Relaxed structures: amorphous Co49Fe24Ta20Y7

A learned potential made each cell by melting and quenching, and DFT then relaxed it at 0 K.

A cell of the glass, with its volume free (Co49Fe24Ta20Y7), relaxed in r2SCAN:
100
Lattice="11.1121 0 0 0 11.1121 0 0 0 11.1121" pbc="T T T"
Ta 2.015 1.736 0.105
Ta 0.635 8.581 0.413
Fe 10.59 3.368 0.481
Fe 2.621 10.174 0.537
Ta 9.45 1.363 0.844
Ta 7.979 4.18 0.94
Co 1.589 4.321 0.932
Co 0.493 0.022 1.068
Fe 7.763 6.822 1.118
Co 5.458 3.609 1.15
Y 4.97 0.101 1.397
Co 6.258 8.5 1.607
Fe 3.644 5.414 1.652
Ta 3.624 8.039 1.741
Fe 3.336 2.995 1.873
Fe 1.405 6.605 2.092
Co 7.287 1.658 2.227
Co 10.696 4.931 2.208
Y 8.648 10.011 2.354
Fe 2.353 0.803 2.557
Fe 5.788 6.278 2.555
Ta 10.088 7.252 2.591
Ta 0.729 2.767 2.87
Co 9.201 3.055 2.982
Co 10.525 0.771 3.217
Co 5.069 2.019 3.244
Co 6.812 3.692 3.316
Fe 8.38 5.427 3.27
Y 1.204 9.53 3.406
Co 2.103 4.879 3.513
Co 4.621 4.414 3.56
Co 7.668 7.713 3.632
Co 6.271 0.117 3.881
Co 3.633 6.803 3.993
Co 3.054 2.717 4.229
Ta 5.353 8.833 4.22
Co 8.157 1.336 4.51
Co 10.422 4.81 4.458
Co 9.909 8.733 4.465
Ta 3.876 0.307 4.854
Fe 1.271 1.137 4.977
Co 7.757 9.692 5.036
Fe 10.248 2.517 5.122
Co 8.281 3.86 5.275
Co 2.992 9.071 5.342
Y 6.386 5.941 5.378
Co 9.072 6.672 5.404
Y 0.997 6.86 5.403
Co 1.168 3.726 5.489
Ta 10.047 11.001 5.518
Ta 5.812 2.713 5.638
Ta 3.541 4.889 5.834
Fe 6.213 0.149 6.179
Co 4.284 7.367 6.418
Co 0.634 9.408 6.382
Fe 2.908 2.369 6.473
Co 9.363 8.623 6.745
Co 8.67 2.11 6.924
Ta 6.699 8.619 7.036
Co 4.437 9.915 6.985
Fe 2.132 11.109 7.037
Co 8.156 10.932 7.206
Y 10.333 4.903 7.372
Co 4.496 1.115 7.54
Ta 0.275 1.938 7.451
Co 2.048 4.27 7.795
Ta 7.4 4.282 7.756
Ta 2.514 8.502 7.81
Fe 4.615 3.674 7.97
Co 10.41 10.787 8.083
Fe 6.682 1.966 8.246
Fe 8.423 7.003 8.222
Co 5.988 6.277 8.255
Co 3.679 6.005 8.438
Co 4.818 8.26 8.73
Ta 10.87 8.309 8.709
Fe 2.507 1.957 8.769
Co 1.375 6.331 8.796
Co 8.508 9.446 8.955
Ta 6.111 10.713 9.025
Co 8.684 0.807 9.31
Fe 1.21 10.605 9.432
Co 3.567 10.717 9.394
Co 8.906 3.213 9.636
Fe 0.882 3.682 9.657
Co 11 1.47 9.904
Fe 4.569 1.866 9.917
Co 6.027 4.02 9.878
Co 6.952 8.047 9.931
Co 7.709 5.686 10.018
Co 2.839 8.348 10.198
Fe 3.435 4.07 10.293
Co 10.07 10.335 10.525
Y 10.381 5.897 10.679
Ta 6.913 1.831 10.83
Fe 5.004 9.079 10.845
Fe 2.317 6.251 10.904
Ta 5.21 6.305 10.87
Co 7.497 10.327 11.045
Co 9.127 8.305 11.068

A cell of the glass, with its volume free (Co49Fe24Ta20Y7), relaxed in r2SCAN:
100
Lattice="11.1428 0 0 0 11.1428 0 0 0 11.1428" pbc="T T T"
Co 9.684 10.086 0.373
Co 1.608 4.684 0.469
Co 8.777 5.321 0.463
Fe 10.695 3.614 0.834
Co 6.71 4.054 0.898
Y 3.285 8.3 0.851
Fe 0.915 10.924 1.316
Co 7.335 10.334 1.424
Fe 3.594 0.439 1.539
Co 5.99 1.345 1.486
Ta 8.413 2.125 1.516
Co 0.36 8.544 1.5
Co 8.294 8.08 1.562
Ta 1.821 2.292 1.663
Ta 10.981 6.064 1.706
Fe 4.412 3.176 1.898
Co 5.11 5.516 2.307
Fe 5.943 7.754 2.288
Co 10.655 1.592 2.453
Co 7.581 5.896 2.481
Co 5.124 10.101 2.477
Fe 2.45 4.539 2.715
Co 9.417 4.378 2.902
Y 9.719 10.129 2.918
Ta 6.643 3.606 3.368
Co 7.477 0.847 3.71
Co 0.73 7.895 3.694
Fe 7.051 9.406 3.708
Y 2.187 10.295 3.655
Ta 4.858 1.134 3.822
Co 0.354 3.219 3.762
Co 0.681 5.619 3.944
Y 3.402 6.921 4.093
Co 4.225 3.622 4.17
Co 8.942 2.63 4.403
Y 9.22 7.179 4.397
Fe 6.354 6.867 4.483
Fe 2.132 1.862 4.612
Co 10.551 0.713 4.682
Co 4.836 9.39 4.769
Co 7.944 4.762 5.142
Co 10.36 4.596 5.37
Fe 11.091 9.368 5.403
Co 8.661 10.128 5.4
Ta 2.149 4.224 5.542
Co 6.353 11.094 5.645
Fe 6.499 2.522 5.653
Fe 3.689 0.248 6.026
Ta 5.315 4.89 5.968
Co 6.986 8.659 5.985
Co 1.304 0.145 6.232
Co 8.375 1.229 6.211
Fe 2.674 8.985 6.211
Co 4.214 2.479 6.308
Ta 0.763 6.963 6.254
Ta 10.771 2.413 6.394
Co 4.972 7.367 6.537
Co 7.431 6.411 6.725
Fe 3.089 6.211 7.014
Fe 10.133 10.971 6.974
Co 9.728 5.726 7.181
Fe 2.088 2.124 7.259
Ta 5.106 9.658 7.418
Ta 9.332 8.37 7.493
Ta 8.037 3.757 7.556
Co 0.675 4.603 7.598
Fe 6.131 1.17 7.692
Co 0.634 9.366 7.706
Fe 7.673 10.435 7.836
Co 3.288 4.102 7.952
Co 5.612 3.572 8.075
Fe 5.73 5.969 8.381
Co 6.911 8.147 8.373
Ta 2.751 10.821 8.438
Fe 0.454 0.806 8.588
Fe 8.919 1.39 8.55
Co 0.052 7.114 8.681
Ta 2.685 7.97 8.73
Co 4.063 1.825 8.758
Co 10.572 3.012 8.83
Co 8.47 6.342 9.035
Fe 1.888 5.596 9.227
Co 9.756 10.31 9.198
Co 4.967 7.946 9.556
Ta 1.732 2.96 9.798
Co 7.057 4.727 9.816
Fe 10.639 5.113 9.977
Ta 6.437 2.358 10.129
Co 7.872 9.157 10.236
Ta 0.795 9.582 10.23
Co 8.782 3.177 10.36
Y 5.357 10.501 10.508
Co 8.011 0.482 10.63
Co 2.119 0.576 10.646
Y 4.229 5.051 10.701
Ta 9.782 7.652 10.712
Ta 10.575 1.216 10.92
Co 1.171 7.018 10.903
Fe 3.978 2.059 11.046
Ta 6.738 6.972 11.028

A cell of the glass, with its volume free (Co49Fe24Ta20Y7), relaxed in r2SCAN:
100
Lattice="11.1268 0 0 0 11.1268 0 0 0 11.1268" pbc="T T T"
Co 2.846 0.546 0.048
Fe 1.652 7.049 0.052
Co 10.447 6.316 0.239
Co 5.235 1.25 0.377
Ta 7.742 5.499 0.379
Fe 5.553 3.686 0.493
Fe 9.125 10.973 0.501
Co 1.026 4.734 0.58
Co 4.561 10.009 0.621
Ta 7.866 2.366 0.69
Fe 10.877 8.77 0.737
Ta 6.347 8.196 0.839
Co 3.703 7.808 0.872
Co 10.426 2.068 1.234
Ta 3.283 2.819 1.243
Fe 2.068 9.725 1.382
Fe 3.144 5.504 1.473
Co 6.775 10.982 1.529
Co 1.455 1.214 1.841
Co 9.679 4.645 1.86
Co 5.502 5.724 1.99
Co 8.996 6.94 2.021
Fe 10.922 10.728 2.132
Co 3.789 0.146 2.37
Ta 8.644 9.311 2.386
Co 8.837 0.765 2.665
Fe 7.332 4.449 2.734
Co 4.617 3.967 3.071
Y 0.547 7.708 3.124
Fe 3.588 8.693 3.132
Co 5.581 9.826 3.147
Y 0.914 3.887 3.188
Y 6.213 1.799 3.319
Fe 9.165 2.977 3.401
Co 3.308 2.013 3.601
Co 10.976 1.482 3.795
Y 6.658 7.367 3.799
Ta 1.696 10.734 3.948
Co 10.042 10.436 4.258
Co 7.499 10.565 4.309
Y 3.325 5.792 4.443
Y 9.362 5.669 4.724
Fe 6.197 4.804 4.837
Co 8.814 1.238 5.044
Co 9.053 8.486 5.057
Ta 4.386 10.995 5.203
Co 7.748 3.253 5.377
Fe 4.581 8.227 5.391
Co 2.361 8.677 5.387
Fe 4.731 2.858 5.48
Ta 2.168 2.158 5.602
Co 0.635 6.824 5.861
Fe 0.1 9.171 5.853
Co 11.04 0.562 6.031
Ta 10.464 3.007 6.048
Co 1.299 4.574 6.002
Co 6.566 9.372 5.951
Co 6.558 1.047 6.273
Co 7.349 7.103 6.446
Co 2.045 10.995 6.447
Co 3.164 6.705 6.842
Ta 8.824 10.498 6.798
Fe 5.458 5.715 6.972
Co 6.208 3.42 7.194
Fe 8.055 4.891 7.282
Co 4.068 1.407 7.384
Fe 8.36 2.059 7.536
Ta 3.482 4.146 7.514
Co 5.385 8.006 7.531
Ta 9.532 7.686 7.622
Co 1.426 7.983 7.719
Ta 3.479 9.51 7.66
Co 5.793 10.585 7.811
Co 1.463 2.678 7.918
Co 0.445 10.038 8.085
Fe 10.765 1.114 8.242
Co 7.489 8.956 8.312
Fe 9.998 3.479 8.553
Y 0.75 5.442 8.631
Fe 2.166 0.53 8.786
Ta 6.821 6.676 9.078
Ta 6.173 1.89 9.153
Ta 3.596 6.881 9.168
Fe 5.389 4.486 9.314
Co 9.274 5.848 9.329
Co 9.451 10.26 9.251
Co 7.749 3.843 9.464
Fe 0.097 8.17 9.64
Co 4.387 11.055 9.571
Fe 3.695 2.401 9.688
Co 5.169 8.749 9.783
Co 9.187 1.549 9.915
Co 2.417 9.261 10.086
Ta 6.999 10.59 10.228
Ta 0.964 2.567 10.372
Fe 3.065 4.598 10.396
Ta 8.759 8.214 10.574
Ta 0.392 10.948 10.645
Co 9.915 3.925 10.812
Co 5.114 6.16 10.951

A cell of the glass, with its volume free (Co49Fe24Ta20Y7), relaxed in r2SCAN:
100
Lattice="11.1463 0 0 0 11.1463 0 0 0 11.1463" pbc="T T T"
Ta 1.51 0.773 0.144
Fe 4.018 1.585 0.062
Co 7.379 6.617 0.141
Co 3.716 10.203 0.138
Fe 4.284 4.027 0.178
Ta 5.013 6.593 0.281
Fe 6.253 2.194 0.395
Ta 0.362 7.261 0.437
Co 6.111 8.985 0.351
Fe 2.818 7.757 0.512
Fe 7.754 0.094 0.65
Fe 8.628 2.598 0.578
Co 2.133 3.144 0.908
Fe 0.15 4.793 0.883
Ta 8.558 8.836 1.093
Co 10.91 2.559 1.171
Fe 5.373 0.16 1.401
Co 1.571 9.661 1.378
Ta 10.201 0.186 1.666
Ta 6.949 4.661 1.69
Fe 2.318 5.442 1.708
Co 9.253 6.546 1.719
Co 3.091 0.413 2.142
Co 9.455 4.227 2.291
Co 6.717 7.309 2.347
Ta 4.3 8.919 2.271
Co 4.284 6.241 2.523
Fe 10.795 8.872 2.517
Fe 6.717 9.815 2.671
Y 4.142 2.966 2.794
Fe 1.969 7.674 2.83
Co 1.081 1.397 2.852
Ta 7.102 1.41 2.93
Co 0.95 3.809 3.073
Co 9.657 2.118 3.185
Ta 11.093 6.221 3.396
Co 8.678 10.663 3.526
Fe 4.832 0.099 3.738
Co 7.624 3.602 3.846
Fe 8.304 5.961 3.843
Fe 8.547 8.325 3.819
Co 2.608 5.3 4.133
Co 5.827 8.224 4.318
Co 10.793 11.119 4.342
Co 3.598 7.423 4.466
Y 2.235 10.211 4.478
Co 9.832 4.186 4.59
Y 5.615 5.466 4.695
Co 0.118 2.406 4.832
Co 10.688 8.697 4.763
Ta 6.686 10.488 5.249
Fe 2.321 2.856 5.266
Co 1.479 7.06 5.324
Ta 8.707 1.704 5.482
Co 0.768 4.689 5.576
Co 9.951 6.482 5.765
Y 5.527 2.355 5.928
Co 7.988 4.692 6.04
Ta 7.547 7.536 6.184
Ta 9.232 10.173 6.359
Ta 0.417 0.827 6.553
Fe 10.069 3.742 6.944
Ta 0.747 8.747 6.93
Y 4.29 8.421 6.973
Y 3.265 4.966 7.133
Co 4.887 0.035 7.243
Co 2.941 1.86 7.296
Fe 2.462 10.716 7.374
Co 6.337 5.731 7.477
Fe 0.515 6.121 7.458
Fe 7.222 0.734 7.588
Co 7.792 3.032 7.609
Fe 6.952 9.529 7.617
Co 9.274 8.208 7.826
Fe 1.056 3.399 7.886
Co 9.568 1.276 8.031
Ta 8.963 5.771 8.26
Co 10.865 10.345 8.46
Co 1.05 1.155 8.895
Co 5.199 1.975 8.948
Co 4.567 6.258 9
Co 2.276 7.055 9.075
Co 0.027 7.883 9.141
Ta 6.78 7.721 9.17
Co 3.359 0.383 9.25
Co 9.535 3.297 9.388
Co 2.903 2.824 9.524
Ta 8.637 10.155 9.462
Co 0.018 5.359 9.565
Co 7.778 1.574 9.712
Y 6.602 4.289 9.694
Ta 1.875 9.461 9.653
Co 4.242 8.433 9.813
Ta 5.797 10.832 9.775
Co 0.563 3.091 10.2
Co 9.263 7.408 10.243
Fe 2.281 5.081 10.313
Co 10.184 0.99 10.369
Co 9.163 4.99 11.005
Fe 10.775 9.685 10.955
